Relaxed structures: Fm-3m ZrN(100) on Fm-3m TiN(100)

8 cells of ZrN(100) on 9 of TiN(100), with [010] along [011]; the film is strained by −2.0% and −2.0% in the plane and +0.8% along its normal. The learned potential PET-MAD placed the film on the substrate, for up to three pairs of terminations. DFT then relaxed up to 6 Å on each side of the interface, with the rest of the substrate held and the rest of the film rigid, and the same atoms of each slab alone.

The interface (102 N, 54 Ti and 48 Zr atoms), relaxed in r2SCAN+rVV10:
204
Lattice="8.9787 0 0 0 8.9787 0 0 0 38.4" pbc="T T F"
N 0.001 0 6.682
N 2.994 0 6.682
N 5.987 0 6.682
N 0.001 2.993 6.682
N 2.994 2.993 6.682
N 5.987 2.993 6.682
N 0.001 5.985 6.682
N 2.994 5.985 6.682
N 5.987 5.985 6.682
Ti 1.496 1.494 6.865
Ti 4.489 1.494 6.865
Ti 7.482 1.494 6.865
Ti 1.496 4.487 6.865
Ti 4.489 4.487 6.865
Ti 7.482 4.487 6.865
Ti 1.496 7.48 6.865
Ti 4.489 7.48 6.865
Ti 7.482 7.48 6.865
N 1.496 1.495 8.845
N 4.489 1.495 8.845
N 7.482 1.495 8.845
N 1.496 4.488 8.845
N 4.489 4.488 8.845
N 7.482 4.488 8.845
N 1.496 7.481 8.845
N 4.489 7.481 8.845
N 7.482 7.481 8.845
Ti 2.991 2.991 8.866
Ti 5.984 2.991 8.866
Ti 8.976 2.991 8.866
Ti 2.991 5.984 8.866
Ti 5.984 5.984 8.866
Ti 8.976 5.984 8.866
Ti 2.991 8.977 8.866
Ti 5.984 8.977 8.866
Ti 8.976 8.977 8.866
Ti 1.494 1.496 10.946
Ti 4.487 1.496 10.946
Ti 7.48 1.496 10.946
Ti 1.494 4.489 10.946
Ti 4.487 4.489 10.946
Ti 7.48 4.489 10.946
Ti 1.494 7.482 10.946
Ti 4.487 7.482 10.946
Ti 7.48 7.482 10.946
N -0.001 2.992 10.975
N 2.992 2.992 10.975
N 5.985 2.992 10.975
N -0.001 5.984 10.975
N 2.992 5.984 10.975
N 5.985 5.984 10.975
N -0.001 8.977 10.975
N 2.992 8.977 10.975
N 5.985 8.977 10.975
N 1.495 1.49 13.048
N 4.486 1.497 13.045
N 7.482 1.497 13.045
N 1.495 4.489 13.039
N 4.493 4.489 13.048
N 7.475 4.489 13.048
N 1.495 7.487 13.048
N 4.486 7.48 13.045
N 7.482 7.48 13.045
Ti 2.991 -0.001 13.089
Ti 5.984 -0.001 13.076
Ti 8.977 -0.001 13.089
Ti 0.002 2.996 13.075
Ti 2.988 2.995 13.075
Ti 5.984 2.992 13.089
Ti 0.002 5.981 13.075
Ti 2.988 5.982 13.076
Ti 5.984 5.985 13.089
Ti 1.495 1.503 15.143
Ti 4.515 1.469 15.147
Ti 7.452 1.468 15.147
Ti 1.495 4.49 15.14
Ti 4.479 4.488 15.143
Ti 7.488 4.489 15.143
Ti 1.494 7.473 15.143
Ti 4.514 7.509 15.147
Ti 7.454 7.509 15.147
N 2.994 -0.001 15.179
N 8.974 0 15.179
N 2.994 2.989 15.168
N 5.984 2.99 15.179
N 8.974 2.989 15.168
N 2.995 5.989 15.169
N 5.984 5.988 15.179
N 8.973 5.989 15.169
N 5.984 8.978 15.213
Ti 2.998 2.986 17.145
Ti 8.97 2.986 17.145
Ti 2.999 5.993 17.147
Ti 5.984 5.966 17.15
Ti 8.97 5.993 17.147
Ti 0.017 -0.001 17.15
Ti 2.972 0 17.15
Ti 5.984 3.011 17.151
N 1.495 4.489 17.227
N 4.493 1.491 17.324
N 7.475 1.491 17.324
N 4.492 7.487 17.326
N 7.476 7.487 17.326
Ti 5.984 8.977 17.284
N 1.494 1.54 17.474
N 4.442 4.488 17.474
N 7.526 4.488 17.474
N 1.495 7.436 17.473
Zr 1.494 2.192 19.79
Zr 3.779 4.476 19.795
Zr 8.189 4.476 19.794
Zr 1.494 6.76 19.8
N 5.984 8.966 19.954
N 3.74 2.23 20.111
Zr 5.984 2.196 20.11
N 8.227 2.23 20.111
N 1.494 4.476 20.119
N 5.984 4.475 20.142
N 3.74 6.721 20.108
N 8.227 6.721 20.109
Zr 5.984 6.756 20.113
N 1.494 8.965 20.142
Zr 3.774 8.964 20.111
Zr 8.193 8.964 20.112
N 1.494 2.224 22.261
N 5.983 2.233 22.304
Zr 1.494 4.475 22.295
N 3.746 4.476 22.26
N 8.221 4.476 22.26
N 1.494 6.727 22.259
N 5.983 6.718 22.306
N 3.737 8.965 22.305
N 8.23 8.965 22.305
Zr 3.699 2.271 22.372
Zr 8.268 2.271 22.372
Zr 5.984 4.475 22.354
Zr 3.699 6.68 22.373
Zr 8.268 6.68 22.373
Zr 1.494 8.966 22.354
Zr 5.984 8.966 22.394
Zr 1.494 2.231 24.675
N 3.739 2.231 24.675
Zr 5.983 2.231 24.675
N 8.228 2.231 24.675
N 1.494 4.476 24.675
Zr 3.739 4.476 24.675
N 5.983 4.476 24.675
Zr 8.228 4.476 24.675
Zr 1.494 6.72 24.675
N 3.739 6.72 24.675
Zr 5.983 6.72 24.675
N 8.228 6.72 24.675
N 1.494 8.965 24.675
Zr 3.739 8.965 24.675
N 5.983 8.965 24.675
Zr 8.228 8.965 24.675
N 1.494 2.231 26.984
Zr 3.739 2.231 26.984
N 5.983 2.231 26.984
Zr 8.228 2.231 26.984
Zr 1.494 4.476 26.984
N 3.739 4.476 26.984
Zr 5.983 4.476 26.984
N 8.228 4.476 26.984
N 1.494 6.72 26.984
Zr 3.739 6.72 26.984
N 5.983 6.72 26.984
Zr 8.228 6.72 26.984
Zr 1.494 8.965 26.984
N 3.739 8.965 26.984
Zr 5.983 8.965 26.984
N 8.228 8.965 26.984
Zr 1.492 2.229 29.274
N 3.738 2.229 29.307
Zr 5.981 2.229 29.274
N 8.227 2.229 29.307
N 1.494 4.474 29.307
Zr 3.737 4.474 29.274
N 5.983 4.474 29.307
Zr 8.226 4.474 29.274
Zr 1.492 6.718 29.274
N 3.738 6.718 29.307
Zr 5.981 6.718 29.274
N 8.227 6.718 29.307
N 1.494 8.963 29.307
Zr 3.737 8.963 29.274
N 5.983 8.963 29.307
Zr 8.226 8.963 29.274
Zr 3.738 2.23 31.476
Zr 8.227 2.23 31.476
Zr 1.493 4.475 31.476
Zr 5.982 4.475 31.476
Zr 3.738 6.72 31.476
Zr 8.227 6.72 31.476
Zr 1.493 8.964 31.476
Zr 5.982 8.964 31.476
N 1.494 2.23 31.697
N 5.983 2.23 31.697
N 3.739 4.475 31.697
N 8.228 4.475 31.697
N 1.494 6.72 31.697
N 5.983 6.72 31.697
N 3.739 8.964 31.697
N 8.228 8.964 31.697

The strained slab of Fm-3m ZrN(100) alone (48 N and 48 Zr atoms), relaxed in r2SCAN+rVV10:
96
Lattice="8.9787 0 0 0 8.9787 0 0 0 25.6" pbc="T T F"
N 3.741 2.232 6.964
N 8.23 2.233 6.964
N 1.496 4.477 6.964
N 5.985 4.477 6.964
N 3.741 6.722 6.964
N 8.23 6.722 6.964
N 1.496 8.966 6.964
N 5.985 8.967 6.964
Zr 1.496 2.232 7.133
Zr 5.985 2.232 7.133
Zr 3.741 4.477 7.133
Zr 8.23 4.477 7.133
Zr 1.496 6.722 7.133
Zr 5.985 6.722 7.133
Zr 3.741 8.967 7.133
Zr 8.23 8.967 7.133
N 1.496 2.232 9.329
N 5.985 2.232 9.328
N 3.741 4.477 9.328
N 8.23 4.477 9.329
N 1.496 6.722 9.328
N 5.985 6.722 9.328
N 3.741 8.966 9.328
N 8.23 8.967 9.328
Zr 3.74 2.233 9.364
Zr 8.23 2.233 9.364
Zr 1.496 4.477 9.363
Zr 5.985 4.477 9.363
Zr 3.74 6.722 9.364
Zr 8.23 6.722 9.364
Zr 1.496 8.967 9.363
Zr 5.985 8.966 9.364
Zr 1.496 2.232 11.646
N 3.74 2.232 11.646
Zr 5.985 2.232 11.646
N 8.23 2.232 11.646
N 1.496 4.477 11.646
Zr 3.74 4.477 11.646
N 5.985 4.477 11.646
Zr 8.23 4.477 11.646
Zr 1.496 6.722 11.646
N 3.74 6.722 11.646
Zr 5.985 6.722 11.646
N 8.23 6.722 11.646
N 1.496 8.966 11.646
Zr 3.74 8.966 11.646
N 5.985 8.966 11.646
Zr 8.23 8.966 11.646
N 1.496 2.232 13.955
Zr 3.74 2.232 13.955
N 5.985 2.232 13.955
Zr 8.23 2.232 13.955
Zr 1.496 4.477 13.955
N 3.74 4.477 13.955
Zr 5.985 4.477 13.955
N 8.23 4.477 13.955
N 1.496 6.722 13.955
Zr 3.74 6.722 13.955
N 5.985 6.722 13.955
Zr 8.23 6.722 13.955
Zr 1.496 8.966 13.955
N 3.74 8.966 13.955
Zr 5.985 8.966 13.955
N 8.23 8.966 13.955
Zr 1.494 2.231 16.244
Zr 5.983 2.231 16.244
Zr 3.739 4.475 16.244
Zr 8.228 4.475 16.244
Zr 1.494 6.72 16.244
Zr 5.983 6.72 16.244
Zr 3.739 8.965 16.244
Zr 8.228 8.965 16.244
N 3.74 2.231 16.278
N 8.229 2.231 16.278
N 1.495 4.475 16.278
N 5.985 4.475 16.278
N 3.74 6.72 16.278
N 8.229 6.72 16.278
N 1.495 8.965 16.278
N 5.985 8.965 16.278
Zr 3.74 2.232 18.447
Zr 8.229 2.232 18.447
Zr 1.495 4.477 18.447
Zr 5.984 4.477 18.447
Zr 3.74 6.721 18.447
Zr 8.229 6.721 18.447
Zr 1.495 8.966 18.447
Zr 5.984 8.966 18.447
N 1.496 2.232 18.667
N 5.985 2.232 18.667
N 3.74 4.476 18.667
N 8.23 4.476 18.667
N 1.496 6.721 18.667
N 5.985 6.721 18.667
N 3.74 8.966 18.667
N 8.23 8.966 18.667
